Relaxed structures: P6322 BaAl2O4(0001) on Fd-3m Si(111)

4 cells of BaAl2O4(0001) on 7 of Si(111), with [1-210] along [2-31]; the film is strained by −2.0% and −2.0% in the plane and +1.1% along its normal. The learned potential PET-MAD placed the film on the substrate, for up to three pairs of terminations. DFT then relaxed up to 6 Å on each side of the interface, with the rest of the substrate held and the rest of the film rigid, and the same atoms of each slab alone.

The interface (40 Al, 20 Ba, 7 H, 80 O and 112 Si atoms), relaxed in r2SCAN+rVV10:
259
Lattice="-1.9202 9.9774 0 -7.6806 -6.6516 0 0 0 60.48" pbc="T T F"
H -5.749 -3.32 6.692
H -7.669 0.006 6.692
H -3.829 0.006 6.692
H -9.589 3.332 6.692
H -5.749 3.332 6.692
H -1.909 3.332 6.692
H -3.829 6.657 6.692
Si -5.752 -3.322 8.186
Si -7.672 0.004 8.186
Si -3.832 0.004 8.186
Si -9.592 3.33 8.186
Si -5.752 3.33 8.186
Si -1.911 3.33 8.186
Si -3.832 6.655 8.186
Si -7.673 -2.215 8.942
Si -3.833 -2.215 8.942
Si -5.753 1.111 8.942
Si -1.913 1.111 8.942
Si -7.673 4.437 8.942
Si -3.833 4.437 8.942
Si -1.912 7.763 8.942
Si -7.671 -2.214 11.291
Si -3.831 -2.214 11.291
Si -5.751 1.112 11.291
Si -1.911 1.112 11.291
Si -7.671 4.438 11.291
Si -3.831 4.438 11.291
Si -1.911 7.764 11.291
Si -7.671 -4.431 12.07
Si -5.751 -1.106 12.07
Si -1.911 -1.106 12.07
Si -7.671 2.22 12.07
Si -3.831 2.22 12.07
Si -5.751 5.546 12.07
Si -1.91 5.546 12.07
Si -7.681 -4.434 14.417
Si -5.76 -1.109 14.417
Si -1.92 -1.109 14.417
Si -7.681 2.217 14.417
Si -3.84 2.217 14.417
Si -5.76 5.543 14.417
Si -1.92 5.543 14.417
Si -5.76 -3.326 15.201
Si -7.681 0 15.201
Si -3.84 0 15.201
Si 0 0 15.201
Si -5.76 3.326 15.201
Si -1.92 3.326 15.201
Si -3.84 6.652 15.201
Si -5.76 -3.326 17.553
Si -7.681 0 17.553
Si -3.84 0 17.553
Si 0 0 17.553
Si -5.76 3.326 17.553
Si -1.92 3.326 17.553
Si -3.84 6.652 17.553
Si -7.681 -2.217 18.337
Si -3.84 -2.217 18.337
Si -5.76 1.109 18.337
Si -1.92 1.109 18.337
Si -7.681 4.434 18.337
Si -3.84 4.434 18.337
Si -1.92 7.76 18.337
Si -7.681 -2.217 20.688
Si -3.84 -2.217 20.688
Si -5.76 1.109 20.688
Si -1.92 1.109 20.688
Si -7.681 4.434 20.688
Si -3.84 4.434 20.688
Si -1.92 7.76 20.688
Si -7.681 -4.434 21.472
Si -5.76 -1.109 21.472
Si -1.92 -1.109 21.472
Si -7.681 2.217 21.472
Si -3.84 2.217 21.472
Si -5.76 5.543 21.472
Si -1.92 5.543 21.472
Si -7.681 -4.434 23.824
Si -5.76 -1.109 23.824
Si -1.92 -1.109 23.824
Si -7.681 2.217 23.824
Si -3.84 2.217 23.824
Si -5.76 5.543 23.824
Si -1.92 5.543 23.824
Si -5.76 -3.326 24.608
Si -7.681 0 24.608
Si -3.84 0 24.608
Si 0 0 24.608
Si -5.76 3.326 24.608
Si -1.92 3.326 24.608
Si -3.84 6.652 24.608
Si -5.763 3.322 26.915
Si -5.761 -3.345 26.962
Si -7.67 0.003 26.961
Si -3.816 -0.009 26.983
Si -1.937 3.331 26.959
Si -3.848 6.673 26.983
Si -1.938 9.953 26.984
Si -7.685 -2.22 27.702
Si -5.736 1.135 27.704
Si -7.675 4.394 27.708
Si -3.884 4.442 27.701
Si -3.874 -2.227 27.804
Si -1.914 1.137 27.8
Si -1.902 7.735 27.81
Si -7.679 -2.223 30.038
Si -5.726 1.123 30.045
Si -3.874 4.446 30.041
Si -7.671 4.384 30.051
Si -3.9 -2.171 30.183
Si -1.841 1.13 30.179
Si -1.93 7.673 30.189
Si -1.921 -1.112 30.821
Si -7.563 -4.392 30.903
Si -5.862 -1.032 30.904
Si -7.659 2.168 30.927
Si -3.815 2.255 30.921
Si -1.943 5.41 30.906
Si -5.808 5.541 30.924
O -7.445 1.928 32.621
O -3.713 2.555 32.616
O -6.122 5.473 32.619
Al -6.054 -4.353 32.928
Al -6.651 0.248 32.931
Al -2.657 4.084 32.93
Al -1.921 -1.116 33.252
O -6.12 -2.858 33.753
O -3.138 -2.188 33.816
O -7.916 -0.556 33.754
O -2.242 0.474 33.816
O -1.331 3.389 33.755
O -2.306 8.343 33.818
O -5.302 0.575 33.915
O -8.373 4.292 33.909
O -3.615 5.088 33.915
Al -3.736 1.262 34.01
Al -8.557 2.593 34.011
Al -4.992 6.101 34.012
Al -7.682 -2.225 34.147
Ba -4.864 -1.631 35.806
O -3.734 1.563 35.756
Ba -0.896 1.689 35.806
O -8.297 2.442 35.756
O -5.257 5.953 35.756
Ba -1.925 6.571 35.807
O -7.682 -2.225 35.869
Ba -5.762 3.318 35.943
Al -3.824 1.136 37.494
Al -8.621 2.732 37.495
Al -4.841 6.088 37.495
Al -7.682 -2.225 37.583
O -7.317 -3.849 38.032
O -4.471 -3.391 38.033
O -6.458 -1.096 38.032
O -3.477 -0.523 38.032
O -0.631 -0.065 38.033
O -8.277 1.14 38.032
O -5.431 1.598 38.033
O -2.618 2.229 38.032
O -7.418 3.892 38.032
O -4.437 4.465 38.032
O -1.591 4.924 38.033
O -3.578 7.218 38.032
Al -5.762 -4.442 38.526
Al -1.922 -1.116 38.526
Al -6.722 0.547 38.526
Al -2.882 3.873 38.526
O -5.763 -4.442 40.272
Ba -4.803 -1.669 40.272
O -1.923 -1.116 40.272
O -6.723 0.547 40.272
Ba -0.963 1.656 40.272
Ba -5.763 3.319 40.272
O -2.883 3.873 40.272
Ba -1.923 6.645 40.272
Al -5.764 -4.441 42.019
Al -1.923 -1.116 42.019
Al -6.724 0.547 42.019
Al -2.883 3.873 42.019
O -6.989 -5.569 42.512
O -6.128 -2.817 42.512
O -3.148 -2.244 42.512
O -7.949 -0.581 42.512
O -5.135 0.051 42.513
O -2.288 0.509 42.512
O -7.088 2.171 42.512
O -4.108 2.745 42.512
O -1.294 3.377 42.513
O -6.095 5.04 42.513
O -3.248 5.497 42.512
O -2.254 8.365 42.513
Al -7.684 -2.224 43.006
Al -3.843 1.102 43.006
Al -8.644 2.765 43.006
Al -4.803 6.09 43.006
O -7.684 -2.225 44.752
Ba -4.803 -1.669 44.752
O -3.843 1.101 44.752
Ba -0.962 1.656 44.752
O -8.644 2.763 44.752
Ba -5.763 3.319 44.752
O -4.803 6.089 44.752
Ba -1.922 6.645 44.752
Al -7.682 -2.225 46.498
Al -3.842 1.101 46.498
Al -8.643 2.764 46.498
Al -4.802 6.09 46.498
O -7.317 -3.849 46.992
O -4.471 -3.391 46.993
O -6.458 -1.096 46.992
O -3.477 -0.523 46.992
O -0.631 -0.065 46.993
O -8.277 1.14 46.992
O -5.431 1.598 46.993
O -2.618 2.229 46.992
O -7.418 3.892 46.992
O -4.437 4.465 46.992
O -1.591 4.924 46.993
O -3.578 7.218 46.992
Al -5.762 -4.442 47.486
Al -1.922 -1.116 47.486
Al -6.722 0.547 47.486
Al -2.882 3.873 47.486
O -5.76 -4.445 49.232
Ba -4.804 -1.67 49.234
O -1.92 -1.119 49.232
O -6.72 0.544 49.232
Ba -0.963 1.656 49.234
Ba -5.764 3.319 49.234
O -2.88 3.87 49.232
Ba -1.923 6.644 49.234
Al -5.766 -4.442 50.978
Al -1.925 -1.117 50.978
Al -6.726 0.546 50.978
Al -2.885 3.872 50.978
O -6.994 -5.575 51.47
O -6.135 -2.813 51.467
O -3.154 -2.25 51.47
O -7.954 -0.587 51.47
O -5.133 0.049 51.476
O -2.295 0.513 51.467
O -7.095 2.176 51.467
O -4.114 2.739 51.47
O -1.292 3.375 51.476
O -6.093 5.038 51.476
O -3.255 5.502 51.467
O -2.252 8.364 51.476
Al -7.686 -2.225 52.056
Al -3.845 1.101 52.056
Al -8.646 2.764 52.056
Al -4.805 6.09 52.056
Ba -4.805 -1.673 53.561
Ba -0.965 1.653 53.561
Ba -5.765 3.316 53.561
Ba -1.925 6.642 53.561
O -7.68 -2.225 53.79
O -3.84 1.101 53.79
O -8.64 2.764 53.79
O -4.8 6.09 53.79

The strained slab of P6322 BaAl2O4(0001) alone (40 Al, 20 Ba and 80 O atoms), relaxed in r2SCAN+rVV10:
140
Lattice="-1.9202 9.9774 0 -7.6806 -6.6516 0 0 0 33.6" pbc="T T F"
Al -5.769 -4.454 6.595
Al -1.929 -1.129 6.594
Al -6.73 0.535 6.595
Al -2.889 3.86 6.595
O -6.992 -5.58 6.806
O -6.134 -2.835 6.823
O -3.152 -2.255 6.802
O -7.953 -0.592 6.803
O -5.146 0.04 6.831
O -2.294 0.49 6.823
O -7.094 2.154 6.822
O -4.112 2.734 6.801
O -1.305 3.365 6.828
O -6.105 5.029 6.826
O -3.253 5.478 6.827
O -2.265 8.355 6.827
Al -7.69 -2.233 7.262
Al -3.849 1.093 7.263
Al -8.65 2.756 7.263
Al -4.81 6.082 7.263
O -7.687 -2.221 9.022
Ba -4.807 -1.676 9.029
O -3.846 1.107 9.022
Ba -0.967 1.649 9.029
O -8.647 2.765 9.022
Ba -5.767 3.312 9.028
O -4.81 6.094 9.022
Ba -1.927 6.638 9.029
Al -7.687 -2.226 10.769
Al -3.847 1.1 10.769
Al -8.647 2.763 10.769
Al -4.807 6.089 10.769
O -7.322 -3.85 11.265
O -4.475 -3.392 11.266
O -6.463 -1.097 11.265
O -3.482 -0.524 11.265
O -0.635 -0.066 11.266
O -8.282 1.139 11.265
O -5.436 1.597 11.266
O -2.622 2.228 11.265
O -7.423 3.891 11.265
O -4.441 4.464 11.265
O -1.595 4.923 11.266
O -3.583 7.217 11.265
Al -5.767 -4.443 11.759
Al -1.926 -1.117 11.759
Al -6.727 0.546 11.759
Al -2.886 3.872 11.759
O -5.768 -4.443 13.505
Ba -4.807 -1.671 13.505
O -1.927 -1.117 13.505
O -6.728 0.546 13.505
Ba -0.967 1.655 13.505
Ba -5.767 3.318 13.505
O -2.888 3.872 13.505
Ba -1.927 6.644 13.505
Al -5.768 -4.442 15.252
Al -1.928 -1.117 15.252
Al -6.728 0.546 15.252
Al -2.888 3.872 15.252
O -6.993 -5.571 15.745
O -6.133 -2.818 15.745
O -3.153 -2.245 15.745
O -7.953 -0.582 15.745
O -5.139 0.05 15.746
O -2.292 0.508 15.745
O -7.093 2.17 15.745
O -4.113 2.744 15.745
O -1.299 3.376 15.746
O -6.099 5.038 15.746
O -3.252 5.496 15.745
O -2.259 8.364 15.746
Al -7.688 -2.225 16.239
Al -3.848 1.101 16.239
Al -8.648 2.764 16.239
Al -4.808 6.089 16.239
O -7.688 -2.226 17.985
Ba -4.807 -1.67 17.985
O -3.848 1.099 17.985
Ba -0.967 1.655 17.985
O -8.648 2.762 17.985
Ba -5.767 3.318 17.985
O -4.808 6.088 17.985
Ba -1.927 6.644 17.985
Al -7.687 -2.226 19.731
Al -3.847 1.1 19.731
Al -8.647 2.763 19.731
Al -4.807 6.089 19.731
O -7.322 -3.85 20.225
O -4.475 -3.392 20.226
O -6.463 -1.097 20.225
O -3.482 -0.524 20.225
O -0.635 -0.066 20.226
O -8.282 1.139 20.225
O -5.436 1.597 20.226
O -2.622 2.228 20.225
O -7.423 3.891 20.225
O -4.441 4.464 20.225
O -1.595 4.923 20.226
O -3.583 7.217 20.225
Al -5.767 -4.443 20.719
Al -1.926 -1.117 20.719
Al -6.727 0.546 20.719
Al -2.886 3.872 20.719
O -5.765 -4.446 22.465
Ba -4.808 -1.671 22.468
O -1.924 -1.12 22.465
O -6.725 0.543 22.465
Ba -0.968 1.655 22.468
Ba -5.768 3.318 22.468
O -2.884 3.869 22.465
Ba -1.928 6.643 22.468
Al -5.77 -4.443 24.211
Al -1.93 -1.118 24.211
Al -6.73 0.545 24.211
Al -2.89 3.871 24.211
O -6.999 -5.577 24.703
O -6.139 -2.814 24.7
O -3.158 -2.251 24.703
O -7.959 -0.588 24.703
O -5.137 0.048 24.709
O -2.299 0.512 24.7
O -7.099 2.175 24.7
O -4.119 2.738 24.703
O -1.297 3.374 24.709
O -6.097 5.037 24.709
O -3.259 5.501 24.7
O -2.257 8.363 24.709
Al -7.69 -2.226 25.289
Al -3.85 1.1 25.289
Al -8.65 2.763 25.289
Al -4.81 6.089 25.289
Ba -4.81 -1.674 26.794
Ba -0.97 1.652 26.794
Ba -5.77 3.315 26.794
Ba -1.93 6.641 26.794
O -7.685 -2.226 27.023
O -3.844 1.1 27.023
O -8.645 2.763 27.023
O -4.804 6.089 27.023

The interface (40 Al, 20 Ba, 7 H, 80 O and 112 Si atoms), relaxed in r2SCAN+rVV10:
259
Lattice="-1.9202 9.9774 0 -7.6806 -6.6516 0 0 0 60.48" pbc="T T F"
H -5.749 -3.32 6.798
H -7.669 0.006 6.798
H -3.829 0.006 6.798
H -9.589 3.332 6.798
H -5.749 3.332 6.798
H -1.909 3.332 6.798
H -3.829 6.657 6.798
Si -5.752 -3.322 8.292
Si -7.672 0.004 8.292
Si -3.832 0.004 8.292
Si -9.592 3.33 8.292
Si -5.752 3.33 8.292
Si -1.911 3.33 8.292
Si -3.832 6.655 8.292
Si -7.673 -2.215 9.048
Si -3.833 -2.215 9.048
Si -5.753 1.111 9.048
Si -1.913 1.111 9.048
Si -7.673 4.437 9.048
Si -3.833 4.437 9.048
Si -1.912 7.763 9.048
Si -7.671 -2.214 11.397
Si -3.831 -2.214 11.397
Si -5.751 1.112 11.397
Si -1.911 1.112 11.397
Si -7.671 4.438 11.397
Si -3.831 4.438 11.397
Si -1.911 7.764 11.397
Si -7.671 -4.431 12.177
Si -5.751 -1.106 12.177
Si -1.911 -1.106 12.177
Si -7.671 2.22 12.177
Si -3.831 2.22 12.177
Si -5.751 5.546 12.177
Si -1.91 5.546 12.177
Si -7.681 -4.434 14.524
Si -5.76 -1.109 14.524
Si -1.92 -1.109 14.524
Si -7.681 2.217 14.524
Si -3.84 2.217 14.524
Si -5.76 5.543 14.524
Si -1.92 5.543 14.524
Si -5.76 -3.326 15.308
Si -7.681 0 15.308
Si -3.84 0 15.308
Si 0 0 15.308
Si -5.76 3.326 15.308
Si -1.92 3.326 15.308
Si -3.84 6.652 15.308
Si -5.76 -3.326 17.659
Si -7.681 0 17.659
Si -3.84 0 17.659
Si 0 0 17.659
Si -5.76 3.326 17.659
Si -1.92 3.326 17.659
Si -3.84 6.652 17.659
Si -7.681 -2.217 18.443
Si -3.84 -2.217 18.443
Si -5.76 1.109 18.443
Si -1.92 1.109 18.443
Si -7.681 4.434 18.443
Si -3.84 4.434 18.443
Si -1.92 7.76 18.443
Si -7.681 -2.217 20.795
Si -3.84 -2.217 20.795
Si -5.76 1.109 20.795
Si -1.92 1.109 20.795
Si -7.681 4.434 20.795
Si -3.84 4.434 20.795
Si -1.92 7.76 20.795
Si -7.681 -4.434 21.579
Si -5.76 -1.109 21.579
Si -1.92 -1.109 21.579
Si -7.681 2.217 21.579
Si -3.84 2.217 21.579
Si -5.76 5.543 21.579
Si -1.92 5.543 21.579
Si -7.681 -4.434 23.93
Si -5.76 -1.109 23.93
Si -1.92 -1.109 23.93
Si -7.681 2.217 23.93
Si -3.84 2.217 23.93
Si -5.76 5.543 23.93
Si -1.92 5.543 23.93
Si -5.76 -3.326 24.714
Si -7.681 0 24.714
Si -3.84 0 24.714
Si 0 0 24.714
Si -5.76 3.326 24.714
Si -1.92 3.326 24.714
Si -3.84 6.652 24.714
Si -9.585 3.336 27.049
Si -5.729 -3.328 27.088
Si -7.704 0.013 27.051
Si -3.851 -0.005 27.068
Si -5.762 3.309 27.059
Si -1.893 3.29 27.091
Si -3.873 6.659 27.093
Si -7.651 -2.2 27.825
Si -5.779 1.09 27.827
Si -3.818 4.412 27.804
Si -1.948 7.78 27.821
Si -3.854 -2.18 27.949
Si -1.91 1.051 27.873
Si -7.672 4.426 27.866
Si -1.939 5.489 30.15
Si -7.589 -2.203 30.217
Si -5.787 1.173 30.167
Si -7.569 4.311 30.243
Si -3.861 4.281 30.164
Si -1.872 7.793 30.178
Si -1.908 0.963 30.252
Si -7.605 -4.481 30.425
Si -3.876 -2.212 30.364
Si -3.792 2.095 30.974
Si -5.669 5.472 30.974
Si -5.847 -0.913 31.219
Si -7.698 2.151 31.193
Si -1.852 -1.269 31.25
O -1.717 -1.39 32.937
O -6.103 -0.705 32.886
Ba -1.521 5.721 33.353
Ba -0.469 1.234 33.48
Ba -5.468 3.078 33.502
O -2.217 3.343 33.455
Ba -4.362 -2.743 33.605
O -7.461 4.964 33.618
Al -6.222 -0.229 34.683
Al -3.477 8.26 34.739
O -3.46 6.526 35.003
O -7.747 0.478 35.17
O -4.975 0.855 35.223
Al -2.471 3.225 35.154
Al -7.404 4.846 35.331
O -6.115 -1.82 35.389
O -2.109 9.112 35.368
O -3.024 -1.195 35.507
O -2.205 1.578 35.679
O -4.05 3.796 35.674
O -7.028 3.213 35.781
O -1.268 4.315 35.826
O -7.029 -4.534 35.862
O -6.082 5.842 35.886
Al -3.463 0.421 35.973
Al -8.22 1.967 35.956
Al -7.315 -2.836 36.127
Al -4.389 5.463 36.058
O -8.293 1.915 37.747
O -7.142 -2.684 37.833
Ba -4.39 -2.298 37.835
O -3.557 0.415 37.755
Ba -0.604 0.886 37.769
Ba -5.354 2.626 37.779
O -4.183 5.596 37.787
Ba -1.469 5.966 37.912
Al -7.265 -2.884 39.531
Al -3.425 0.441 39.531
Al -8.225 2.104 39.531
Al -4.385 5.43 39.531
O -5.71 -3.478 40.024
O -7.53 -1.241 40.025
O -4.716 -0.609 40.024
O -1.869 -0.152 40.024
O -6.67 1.511 40.024
O -3.689 2.085 40.025
O -0.876 2.717 40.024
O -8.49 3.748 40.025
O -5.676 4.38 40.024
O -2.829 4.837 40.024
O -4.649 7.073 40.025
O -1.836 7.705 40.024
Al -6.305 -0.113 40.518
Al -2.465 3.213 40.518
Al -7.265 4.876 40.518
Al -3.425 8.201 40.518
Ba -4.386 -2.329 42.264
O -6.305 -0.112 42.264
Ba -0.545 0.996 42.264
Ba -5.346 2.659 42.264
O -2.465 3.214 42.264
O -7.265 4.877 42.264
Ba -1.505 5.985 42.264
O -3.425 8.202 42.264
Al -6.305 -0.111 44.011
Al -2.465 3.214 44.011
Al -7.265 4.877 44.011
Al -3.425 8.203 44.011
O -6.901 -4.507 44.505
O -6.041 -1.755 44.505
O -3.06 -1.182 44.505
O -7.861 0.481 44.505
O -5.014 0.94 44.504
O -2.2 1.571 44.505
O -7.001 3.233 44.505
O -4.021 3.807 44.505
O -1.173 4.266 44.504
O -5.974 5.928 44.504
O -3.161 6.559 44.505
O -2.133 9.254 44.504
Al -7.266 -2.883 44.998
Al -3.425 0.443 44.998
Al -8.226 2.106 44.998
Al -4.385 5.431 44.998
O -7.264 -2.883 46.744
Ba -4.386 -2.33 46.744
O -3.424 0.443 46.744
Ba -0.545 0.996 46.744
O -8.224 2.105 46.744
Ba -5.346 2.659 46.744
O -4.384 5.431 46.744
Ba -1.505 5.985 46.744
Al -7.265 -2.884 48.491
Al -3.425 0.441 48.491
Al -8.225 2.104 48.491
Al -4.385 5.43 48.491
O -5.71 -3.478 48.984
O -7.53 -1.241 48.985
O -4.716 -0.609 48.984
O -1.869 -0.152 48.984
O -6.67 1.511 48.984
O -3.689 2.085 48.985
O -0.876 2.717 48.984
O -8.49 3.748 48.985
O -5.676 4.38 48.984
O -2.829 4.837 48.984
O -4.649 7.073 48.985
O -1.836 7.705 48.984
Al -6.305 -0.113 49.478
Al -2.465 3.213 49.478
Al -7.265 4.876 49.478
Al -3.425 8.201 49.478
Ba -4.383 -2.328 51.229
O -6.305 -0.118 51.224
Ba -0.542 0.998 51.229
Ba -5.343 2.661 51.229
O -2.464 3.208 51.224
O -7.265 4.871 51.224
Ba -1.502 5.987 51.229
O -3.424 8.197 51.224
Al -6.3 -0.109 52.981
Al -2.46 3.217 52.981
Al -7.26 4.88 52.981
Al -3.42 8.205 52.981
O -6.893 -4.496 53.427
O -6.039 -1.751 53.44
O -3.053 -1.17 53.427
O -7.853 0.493 53.427
O -5.002 0.941 53.416
O -2.198 1.575 53.44
O -6.999 3.238 53.44
O -4.013 3.819 53.427
O -1.162 4.267 53.416
O -5.962 5.93 53.416
O -3.158 6.563 53.44
O -2.122 9.256 53.416
Al -7.259 -2.878 53.669
Al -3.419 0.448 53.669
Al -8.219 2.111 53.669
Al -4.379 5.437 53.669

The strained slab of P6322 BaAl2O4(0001) alone (40 Al, 20 Ba and 80 O atoms), relaxed in r2SCAN+rVV10:
140
Lattice="-1.9202 9.9774 0 -7.6806 -6.6516 0 0 0 33.6" pbc="T T F"
O -6.365 -0.306 6.584
O -2.456 3.221 6.594
O -7.112 4.818 6.586
O -3.463 8.329 6.583
Ba -4.357 -2.339 6.841
Ba -0.553 0.951 6.807
Ba -5.294 2.715 6.815
Ba -1.426 5.917 6.802
Al -6.282 -0.155 8.311
Al -2.432 3.196 8.331
Al -7.218 4.853 8.318
Al -3.398 8.198 8.313
O -6.866 -4.523 8.838
O -4.972 0.912 8.805
O -3.128 6.535 8.822
O -7.822 0.458 8.893
O -2.162 1.549 8.89
O -6.957 3.219 8.913
O -3.985 3.781 8.919
O -1.138 4.247 8.894
O -5.954 5.913 8.926
O -2.101 9.235 8.893
O -5.986 -1.762 8.962
O -3.018 -1.223 8.955
Al -7.224 -2.909 9.389
Al -3.401 0.422 9.38
Al -8.189 2.085 9.388
Al -4.348 5.423 9.384
O -7.248 -2.943 11.134
Ba -4.352 -2.349 11.149
O -3.431 0.458 11.13
Ba -0.515 0.978 11.135
O -8.198 2.081 11.135
Ba -5.314 2.641 11.14
O -4.322 5.438 11.132
Ba -1.473 5.967 11.137
Al -7.237 -2.901 12.88
Al -3.397 0.425 12.88
Al -8.197 2.088 12.88
Al -4.357 5.414 12.88
O -5.681 -3.494 13.374
O -7.502 -1.257 13.375
O -4.688 -0.625 13.374
O -1.841 -0.168 13.374
O -6.641 1.495 13.374
O -3.661 2.069 13.375
O -0.848 2.7 13.374
O -8.461 3.732 13.375
O -5.648 4.363 13.374
O -2.801 4.82 13.374
O -4.621 7.057 13.375
O -1.808 7.689 13.374
Al -6.277 -0.129 13.868
Al -2.437 3.196 13.868
Al -7.237 4.859 13.868
Al -3.397 8.185 13.868
Ba -4.357 -2.346 15.614
O -6.277 -0.128 15.614
Ba -0.517 0.98 15.614
Ba -5.317 2.643 15.614
O -2.436 3.198 15.614
O -7.237 4.861 15.614
Ba -1.477 5.969 15.614
O -3.396 8.186 15.614
Al -6.277 -0.128 17.361
Al -2.437 3.198 17.361
Al -7.237 4.861 17.361
Al -3.397 8.187 17.361
O -6.872 -4.524 17.855
O -6.013 -1.771 17.855
O -3.032 -1.198 17.855
O -7.832 0.465 17.855
O -4.985 0.923 17.854
O -2.172 1.554 17.855
O -6.973 3.217 17.855
O -3.992 3.791 17.855
O -1.145 4.249 17.854
O -5.946 5.912 17.854
O -3.132 6.543 17.855
O -2.105 9.238 17.854
Al -7.237 -2.899 18.348
Al -3.397 0.426 18.348
Al -8.197 2.089 18.348
Al -4.357 5.415 18.348
O -7.236 -2.899 20.094
Ba -4.357 -2.346 20.094
O -3.396 0.426 20.094
Ba -0.517 0.98 20.094
O -8.196 2.089 20.094
Ba -5.317 2.643 20.094
O -4.356 5.415 20.094
Ba -1.477 5.969 20.094
Al -7.237 -2.901 21.84
Al -3.397 0.425 21.84
Al -8.197 2.088 21.84
Al -4.357 5.414 21.84
O -5.681 -3.494 22.334
O -7.502 -1.257 22.335
O -4.688 -0.625 22.334
O -1.841 -0.168 22.334
O -6.641 1.495 22.334
O -3.661 2.069 22.335
O -0.848 2.7 22.334
O -8.461 3.732 22.335
O -5.648 4.363 22.334
O -2.801 4.82 22.334
O -4.621 7.057 22.335
O -1.808 7.689 22.334
Al -6.277 -0.129 22.828
Al -2.437 3.196 22.828
Al -7.237 4.859 22.828
Al -3.397 8.185 22.828
Ba -4.354 -2.344 24.579
O -6.276 -0.134 24.574
Ba -0.514 0.982 24.579
Ba -5.314 2.645 24.579
O -2.436 3.192 24.574
O -7.236 4.855 24.574
Ba -1.474 5.971 24.579
O -3.396 8.181 24.574
Al -6.272 -0.125 26.331
Al -2.431 3.201 26.331
Al -7.232 4.864 26.331
Al -3.392 8.189 26.331
O -6.865 -4.512 26.777
O -6.01 -1.767 26.79
O -3.024 -1.186 26.777
O -7.825 0.477 26.777
O -4.973 0.925 26.766
O -2.17 1.559 26.79
O -6.97 3.222 26.79
O -3.985 3.802 26.777
O -1.133 4.251 26.766
O -5.934 5.914 26.766
O -3.13 6.547 26.79
O -2.093 9.239 26.766
Al -7.231 -2.894 27.02
Al -3.391 0.432 27.02
Al -8.191 2.095 27.02
Al -4.351 5.421 27.02
